Relaxed structures from a DFT study of B on Ga's site at the perfect basal screw dislocation in GaN (P63mc)

They can include metastable forms and reference structures, such as a clean host or a free molecule. Learned potentials proposed many of the starting structures, and made any amorphous part.

The defect in the perfect supercell (BGa287N288, charge -2), relaxed in r2SCAN:
576
Lattice="16.5425 -15.5511 0 16.5425 15.5511 0 0 0 12.7345" pbc="T T T"
Ga 14.705 -12.968 0
N 20.199 -11.065 0
N 14.704 -11.018 0
Ga 12.868 -10.375 0
Ga 18.38 -10.386 0
N 12.867 -8.422 0
N 18.381 -8.434 0
N 23.895 -8.424 0
Ga 9.188 -7.78 0
Ga 14.709 -7.794 0
Ga 20.217 -7.789 0
N 9.186 -5.826 0
N 14.705 -5.837 0
N 20.218 -5.835 0
N 25.734 -5.828 0
Ga 7.348 -5.184 0
Ga 12.866 -5.193 0
Ga 18.381 -5.194 0
Ga 23.895 -5.193 0
N 7.344 -3.231 0
N 12.864 -3.239 0
N 18.381 -3.24 0
N 23.898 -3.239 0
N 29.417 -3.234 0
Ga 9.182 -2.596 0
Ga 14.702 -2.6 0
Ga 20.22 -2.6 0
Ga 25.737 -2.598 0
Ga 3.618 -2.54 0
N 3.405 -0.554 0
N 9.17 -0.642 0
N 14.7 -0.646 0
N 20.22 -0.646 0
N 25.739 -0.644 0
N 31.252 -0.644 0
B 1.84 -0.003 0
Ga 7.328 -0.003 0
Ga 12.861 -0.006 0
Ga 18.381 -0.007 0
Ga 23.899 -0.006 0
Ga 29.419 -0.004 0
N 1.838 1.672 0
N 7.346 1.948 0
N 12.864 1.947 0
N 18.381 1.947 0
N 23.897 1.947 0
N 29.411 1.948 0
Ga 3.635 2.514 0
Ga 9.184 2.586 0
Ga 14.703 2.586 0
Ga 20.219 2.586 0
Ga 25.735 2.587 0
N 9.188 4.539 0
N 14.704 4.54 0
N 20.219 4.54 0
N 25.733 4.541 0
Ga 7.349 5.174 0
Ga 12.867 5.181 0
Ga 18.38 5.179 0
Ga 23.894 5.181 0
N 12.87 7.136 0
N 18.38 7.133 0
N 23.892 7.136 0
Ga 9.19 7.769 0
Ga 14.708 7.78 0
Ga 20.219 7.77 0
N 14.713 9.737 0
N 20.218 9.721 0
Ga 18.38 10.35 0
Ga 12.871 10.365 0
N 18.379 12.283 0
Ga 14.71 12.96 0
N 1.055 -0.554 1.361
Ga 32.232 -0.002 1.541
Ga 17.49 13.011 1.544
N 15.629 -13.608 1.585
Ga 17.482 -13.039 1.558
N 17.472 -11.066 1.576
N 11.948 -11.012 1.592
Ga 15.636 -10.396 1.589
Ga 21.128 -10.396 1.584
N 10.108 -8.419 1.591
N 15.629 -8.437 1.591
N 21.135 -8.437 1.587
Ga 11.947 -7.783 1.591
Ga 17.462 -7.789 1.591
Ga 22.972 -7.789 1.591
N 6.424 -5.818 1.591
N 11.945 -5.829 1.592
N 17.462 -5.835 1.592
N 22.975 -5.834 1.592
Ga 10.106 -5.189 1.591
Ga 15.623 -5.194 1.591
Ga 21.137 -5.194 1.592
Ga 26.655 -5.189 1.592
N 4.573 -3.208 1.572
N 10.104 -3.235 1.591
N 15.622 -3.24 1.591
N 21.139 -3.24 1.592
N 26.658 -3.235 1.591
Ga 6.415 -2.589 1.585
Ga 11.943 -2.599 1.591
Ga 17.461 -2.6 1.592
Ga 22.978 -2.599 1.592
Ga 28.497 -2.595 1.591
N 6.373 -0.636 1.571
N 11.938 -0.645 1.591
N 17.46 -0.646 1.592
N 22.979 -0.646 1.592
N 28.5 -0.643 1.591
Ga 4.514 -0.002 1.564
Ga 10.098 -0.005 1.59
Ga 15.621 -0.007 1.592
Ga 21.14 -0.007 1.592
Ga 26.66 -0.005 1.592
N 4.585 1.943 1.592
N 10.105 1.948 1.591
N 15.622 1.947 1.592
N 21.139 1.947 1.592
N 26.655 1.948 1.592
Ga 6.422 2.581 1.588
Ga 11.944 2.587 1.591
Ga 17.461 2.587 1.592
Ga 22.977 2.586 1.592
Ga 28.494 2.585 1.592
N 6.428 4.534 1.59
N 11.947 4.541 1.592
N 17.461 4.541 1.593
N 22.976 4.54 1.592
Ga 10.108 5.178 1.592
Ga 15.623 5.18 1.592
Ga 21.137 5.18 1.593
Ga 26.653 5.178 1.592
N 10.111 7.132 1.592
N 15.623 7.134 1.591
N 21.136 7.134 1.593
Ga 11.949 7.772 1.592
Ga 17.461 7.771 1.593
Ga 22.972 7.777 1.592
N 11.951 9.726 1.592
N 17.462 9.721 1.593
Ga 15.636 10.381 1.59
Ga 21.128 10.381 1.583
N 15.652 12.343 1.586
Ga 1.85 -0.003 3.112
N 18.383 -13.608 3.18
Ga 14.715 -12.97 3.179
N 14.709 -11.017 3.182
N 20.219 -11.018 3.185
Ga 12.871 -10.376 3.182
Ga 18.378 -10.397 3.174
N 12.867 -8.422 3.183
N 18.378 -8.438 3.179
N 23.894 -8.422 3.183
Ga 9.189 -7.779 3.183
Ga 14.707 -7.789 3.181
Ga 20.216 -7.794 3.18
N 9.185 -5.825 3.183
N 14.704 -5.834 3.183
N 20.218 -5.838 3.183
N 25.735 -5.828 3.184
Ga 7.346 -5.184 3.181
Ga 12.866 -5.192 3.183
Ga 18.381 -5.195 3.183
Ga 23.896 -5.192 3.183
N 7.339 -3.23 3.177
N 12.863 -3.238 3.183
N 18.381 -3.24 3.184
N 23.899 -3.238 3.183
N 29.423 -3.229 3.18
Ga 3.673 -2.591 3.183
Ga 9.18 -2.595 3.18
Ga 14.702 -2.6 3.184
Ga 20.22 -2.6 3.184
Ga 25.738 -2.598 3.183
N 3.673 -0.644 3.185
N 9.166 -0.642 3.176
N 14.7 -0.646 3.184
N 20.22 -0.646 3.185
N 25.741 -0.644 3.184
N 31.299 -0.636 3.15
Ga 7.321 -0.006 3.169
Ga 12.86 -0.006 3.183
Ga 18.38 -0.007 3.184
Ga 23.901 -0.006 3.184
Ga 29.442 -0.006 3.17
N 7.343 1.946 3.179
N 12.864 1.948 3.183
N 18.381 1.947 3.184
N 23.898 1.948 3.184
N 29.419 1.946 3.181
Ga 3.675 2.583 3.185
Ga 9.183 2.584 3.182
Ga 14.703 2.587 3.184
Ga 20.219 2.586 3.184
Ga 25.736 2.586 3.184
N 9.187 4.538 3.183
N 14.704 4.541 3.184
N 20.219 4.54 3.184
N 25.733 4.54 3.184
Ga 7.348 5.175 3.182
Ga 12.866 5.18 3.184
Ga 18.381 5.18 3.184
Ga 23.895 5.18 3.183
N 12.869 7.135 3.183
N 18.381 7.134 3.184
N 23.893 7.135 3.182
Ga 9.19 7.769 3.183
Ga 14.707 7.777 3.181
Ga 20.217 7.78 3.181
N 14.711 9.733 3.179
N 20.214 9.738 3.179
Ga 12.873 10.367 3.182
Ga 18.376 10.382 3.174
N 18.371 12.345 3.161
Ga 14.722 12.962 3.176
N 0.933 -0.634 4.737
N 15.626 -13.603 4.774
Ga 17.464 -12.972 4.771
N 11.951 -11.013 4.774
N 17.463 -11.019 4.774
Ga 15.626 -10.379 4.774
Ga 21.137 -10.376 4.775
N 10.109 -8.419 4.775
N 15.624 -8.425 4.775
N 21.137 -8.423 4.775
Ga 11.948 -7.782 4.775
Ga 17.462 -7.791 4.773
Ga 22.975 -7.783 4.775
N 6.43 -5.824 4.775
N 11.945 -5.828 4.775
N 17.462 -5.835 4.775
N 22.977 -5.83 4.776
Ga 10.106 -5.188 4.774
Ga 15.623 -5.194 4.775
Ga 21.138 -5.194 4.775
Ga 26.656 -5.188 4.775
N 4.589 -3.233 4.773
N 10.101 -3.234 4.773
N 15.621 -3.24 4.775
N 21.14 -3.24 4.775
N 26.661 -3.234 4.774
Ga 6.427 -2.595 4.774
Ga 11.941 -2.598 4.774
Ga 17.46 -2.601 4.776
Ga 22.979 -2.599 4.776
Ga 28.502 -2.595 4.773
N 6.424 -0.643 4.774
N 11.936 -0.644 4.773
N 17.459 -0.646 4.776
N 22.981 -0.645 4.777
N 28.515 -0.641 4.767
Ga 4.587 -0.004 4.773
Ga 10.095 -0.006 4.771
Ga 15.62 -0.007 4.776
Ga 21.141 -0.007 4.776
Ga 26.669 -0.006 4.772
Ga 32.181 -0.002 4.766
N 4.593 1.948 4.776
N 10.104 1.947 4.774
N 15.622 1.947 4.776
N 21.14 1.947 4.776
N 26.659 1.947 4.774
Ga 6.43 2.585 4.775
Ga 11.943 2.586 4.774
Ga 17.461 2.587 4.776
Ga 22.978 2.587 4.776
Ga 28.498 2.584 4.773
N 6.432 4.538 4.776
N 11.946 4.54 4.775
N 17.461 4.541 4.776
N 22.976 4.541 4.776
Ga 10.107 5.178 4.775
Ga 15.623 5.182 4.775
Ga 21.137 5.182 4.775
Ga 26.654 5.177 4.775
N 10.11 7.132 4.775
N 15.625 7.137 4.774
N 21.136 7.137 4.774
Ga 11.949 7.772 4.775
Ga 17.463 7.779 4.774
Ga 22.975 7.773 4.775
N 11.952 9.727 4.774
N 17.466 9.735 4.772
Ga 15.626 10.369 4.775
Ga 21.134 10.366 4.774
N 15.628 12.321 4.774
Ga 17.464 12.964 4.766
N 18.379 -13.606 6.367
Ga 14.71 -12.966 6.367
N 14.707 -11.013 6.367
N 20.219 -11.014 6.367
Ga 12.868 -10.375 6.367
Ga 18.38 -10.379 6.367
N 12.866 -8.421 6.367
N 18.38 -8.425 6.367
N 23.895 -8.42 6.367
Ga 9.19 -7.78 6.367
Ga 14.705 -7.785 6.367
Ga 20.218 -7.785 6.367
N 9.188 -5.826 6.367
N 14.703 -5.831 6.367
N 20.219 -5.832 6.367
N 25.737 -5.827 6.367
Ga 7.349 -5.188 6.367
Ga 12.864 -5.191 6.367
Ga 18.38 -5.195 6.367
Ga 23.898 -5.19 6.367
N 7.346 -3.234 6.367
N 12.861 -3.236 6.367
N 18.38 -3.24 6.367
N 23.901 -3.236 6.367
N 29.416 -3.233 6.367
Ga 3.674 -2.594 6.367
Ga 9.184 -2.597 6.367
Ga 14.701 -2.6 6.367
Ga 20.219 -2.601 6.367
Ga 25.741 -2.597 6.367
N 3.673 -0.643 6.367
N 9.182 -0.644 6.367
N 14.698 -0.646 6.367
N 20.22 -0.647 6.367
N 25.749 -0.643 6.367
N 31.267 -0.64 6.367
Ga 1.838 -0.007 6.367
Ga 7.344 -0.005 6.367
Ga 12.857 -0.007 6.367
Ga 18.38 -0.007 6.367
Ga 23.905 -0.006 6.367
Ga 29.425 -0.005 6.367
N 7.349 1.948 6.367
N 12.862 1.948 6.367
N 18.381 1.947 6.367
N 23.9 1.948 6.367
N 29.415 1.948 6.367
Ga 3.674 2.585 6.367
Ga 9.187 2.586 6.367
Ga 14.702 2.587 6.367
Ga 20.219 2.588 6.367
Ga 25.739 2.585 6.367
N 9.189 4.539 6.367
N 14.704 4.542 6.367
N 20.218 4.543 6.367
N 25.735 4.539 6.367
Ga 7.351 5.177 6.367
Ga 12.865 5.179 6.367
Ga 18.38 5.183 6.367
Ga 23.896 5.179 6.367
N 12.868 7.134 6.367
N 18.379 7.138 6.367
N 23.894 7.133 6.367
Ga 9.191 7.77 6.367
Ga 14.706 7.774 6.367
Ga 20.217 7.775 6.367
N 14.709 9.728 6.367
N 20.217 9.729 6.367
Ga 12.87 10.365 6.367
Ga 18.38 10.372 6.367
N 18.376 12.327 6.367
Ga 14.712 12.957 6.367
N 15.626 -13.603 7.96
Ga 17.464 -12.972 7.964
N 11.951 -11.013 7.96
N 17.463 -11.019 7.961
Ga 15.626 -10.379 7.96
Ga 21.137 -10.376 7.96
N 10.109 -8.419 7.96
N 15.624 -8.425 7.959
N 21.137 -8.423 7.96
Ga 11.948 -7.782 7.96
Ga 17.462 -7.791 7.962
Ga 22.975 -7.783 7.96
N 6.43 -5.824 7.96
N 11.945 -5.828 7.96
N 17.462 -5.835 7.96
N 22.977 -5.83 7.959
Ga 10.106 -5.188 7.96
Ga 15.623 -5.194 7.96
Ga 21.138 -5.194 7.96
Ga 26.656 -5.188 7.96
N 4.589 -3.233 7.961
N 10.101 -3.234 7.961
N 15.621 -3.24 7.959
N 21.14 -3.24 7.959
N 26.661 -3.234 7.96
Ga 6.427 -2.595 7.96
Ga 11.941 -2.598 7.96
Ga 17.46 -2.601 7.959
Ga 22.979 -2.599 7.959
Ga 28.502 -2.595 7.962
N 0.933 -0.634 7.998
N 6.424 -0.643 7.961
N 11.936 -0.644 7.962
N 17.459 -0.646 7.959
N 22.981 -0.645 7.958
N 28.515 -0.641 7.967
Ga 4.587 -0.004 7.961
Ga 10.095 -0.006 7.964
Ga 15.62 -0.007 7.959
Ga 21.141 -0.007 7.958
Ga 26.669 -0.006 7.962
Ga 32.181 -0.002 7.969
N 4.593 1.948 7.958
N 10.104 1.947 7.961
N 15.622 1.947 7.958
N 21.14 1.947 7.958
N 26.659 1.947 7.96
Ga 6.43 2.585 7.96
Ga 11.943 2.586 7.96
Ga 17.461 2.587 7.959
Ga 22.978 2.587 7.958
Ga 28.498 2.584 7.961
N 6.432 4.538 7.959
N 11.946 4.54 7.96
N 17.461 4.541 7.959
N 22.976 4.541 7.959
Ga 10.107 5.178 7.96
Ga 15.623 5.182 7.96
Ga 21.137 5.182 7.96
Ga 26.654 5.177 7.96
N 10.11 7.132 7.959
N 15.625 7.137 7.96
N 21.136 7.137 7.96
Ga 11.949 7.772 7.96
Ga 17.463 7.779 7.961
Ga 22.975 7.773 7.959
N 11.952 9.727 7.961
N 17.466 9.735 7.963
Ga 15.626 10.369 7.96
Ga 21.134 10.366 7.961
N 15.628 12.321 7.96
Ga 17.464 12.964 7.968
N 20.219 -11.018 9.55
Ga 3.675 2.583 9.549
N 18.381 7.134 9.55
N 18.383 -13.608 9.555
Ga 14.715 -12.97 9.556
N 14.709 -11.017 9.553
Ga 12.871 -10.376 9.553
Ga 18.378 -10.397 9.561
N 12.867 -8.422 9.552
N 18.378 -8.438 9.555
N 23.894 -8.422 9.552
Ga 9.189 -7.779 9.551
Ga 14.707 -7.789 9.553
Ga 20.216 -7.794 9.554
N 9.185 -5.825 9.552
N 14.704 -5.834 9.553
N 20.218 -5.838 9.552
N 25.735 -5.828 9.551
Ga 7.346 -5.184 9.553
Ga 12.866 -5.192 9.552
Ga 18.381 -5.195 9.551
Ga 23.896 -5.192 9.552
N 7.339 -3.23 9.557
N 12.863 -3.238 9.551
N 18.381 -3.24 9.551
N 23.899 -3.238 9.551
N 29.424 -3.229 9.554
Ga 3.673 -2.591 9.552
Ga 9.18 -2.595 9.554
Ga 14.702 -2.6 9.551
Ga 20.22 -2.6 9.55
Ga 25.738 -2.598 9.551
N 3.673 -0.644 9.55
N 9.166 -0.642 9.558
N 14.7 -0.646 9.551
N 20.22 -0.646 9.55
N 25.741 -0.644 9.55
N 31.3 -0.636 9.585
Ga 1.85 -0.002 9.623
Ga 7.321 -0.006 9.565
Ga 12.86 -0.006 9.552
Ga 18.38 -0.007 9.55
Ga 23.901 -0.006 9.55
Ga 29.442 -0.006 9.565
N 7.343 1.946 9.555
N 12.864 1.948 9.551
N 18.381 1.947 9.55
N 23.898 1.948 9.55
N 29.419 1.946 9.553
Ga 9.183 2.584 9.553
Ga 14.703 2.587 9.551
Ga 20.219 2.586 9.55
Ga 25.736 2.586 9.55
N 9.187 4.538 9.552
N 14.704 4.541 9.551
N 20.219 4.54 9.551
N 25.733 4.54 9.551
Ga 7.348 5.175 9.553
Ga 12.866 5.18 9.551
Ga 18.381 5.18 9.55
Ga 23.895 5.18 9.551
N 12.869 7.135 9.551
N 23.893 7.134 9.552
Ga 9.19 7.769 9.551
Ga 14.707 7.777 9.553
Ga 20.217 7.78 9.553
N 14.711 9.733 9.556
N 20.214 9.738 9.556
Ga 12.873 10.367 9.553
Ga 18.376 10.382 9.56
N 18.371 12.345 9.573
Ga 14.722 12.962 9.559
N 15.629 -13.608 11.149
N 11.948 -11.013 11.143
Ga 15.636 -10.396 11.146
N 10.108 -8.419 11.143
N 15.629 -8.437 11.143
N 21.135 -8.437 11.147
Ga 11.947 -7.783 11.143
Ga 17.462 -7.789 11.143
Ga 22.972 -7.789 11.144
N 6.424 -5.818 11.144
N 11.945 -5.829 11.143
N 17.462 -5.835 11.143
N 22.975 -5.834 11.143
Ga 10.106 -5.189 11.143
Ga 15.623 -5.194 11.143
Ga 21.137 -5.194 11.143
Ga 26.655 -5.189 11.143
N 10.104 -3.235 11.143
N 15.622 -3.24 11.143
N 21.139 -3.24 11.142
N 26.658 -3.235 11.143
Ga 11.943 -2.599 11.143
Ga 17.461 -2.6 11.143
Ga 22.978 -2.599 11.143
Ga 28.497 -2.595 11.143
N 11.938 -0.645 11.144
N 17.46 -0.646 11.143
N 22.979 -0.646 11.142
N 28.5 -0.643 11.143
Ga 10.098 -0.005 11.145
Ga 15.621 -0.007 11.143
Ga 21.14 -0.007 11.143
Ga 26.66 -0.005 11.142
N 4.585 1.943 11.143
N 10.105 1.948 11.143
N 15.622 1.947 11.142
N 21.139 1.947 11.142
N 26.655 1.948 11.142
Ga 6.422 2.581 11.146
Ga 11.944 2.587 11.143
Ga 17.461 2.587 11.142
Ga 22.977 2.586 11.142
Ga 28.494 2.585 11.142
N 6.428 4.534 11.145
N 11.947 4.541 11.143
N 17.461 4.541 11.142
N 22.976 4.54 11.143
Ga 10.108 5.178 11.143
Ga 15.623 5.18 11.143
Ga 21.137 5.18 11.142
Ga 26.653 5.178 11.143
N 10.111 7.132 11.143
N 15.623 7.134 11.143
N 21.136 7.134 11.141
Ga 11.949 7.772 11.143
Ga 17.461 7.771 11.141
Ga 22.972 7.777 11.143
N 11.951 9.726 11.143
N 17.462 9.721 11.142
Ga 15.636 10.381 11.144
N 15.652 12.343 11.148
Ga 17.482 -13.039 11.176
N 17.472 -11.066 11.159
Ga 21.128 -10.396 11.151
N 4.573 -3.208 11.162
Ga 6.415 -2.589 11.15
N 6.373 -0.636 11.163
Ga 4.514 -0.002 11.171
Ga 32.232 -0.002 11.194
Ga 21.128 10.381 11.152
Ga 17.49 13.011 11.19
N 1.055 -0.554 11.373
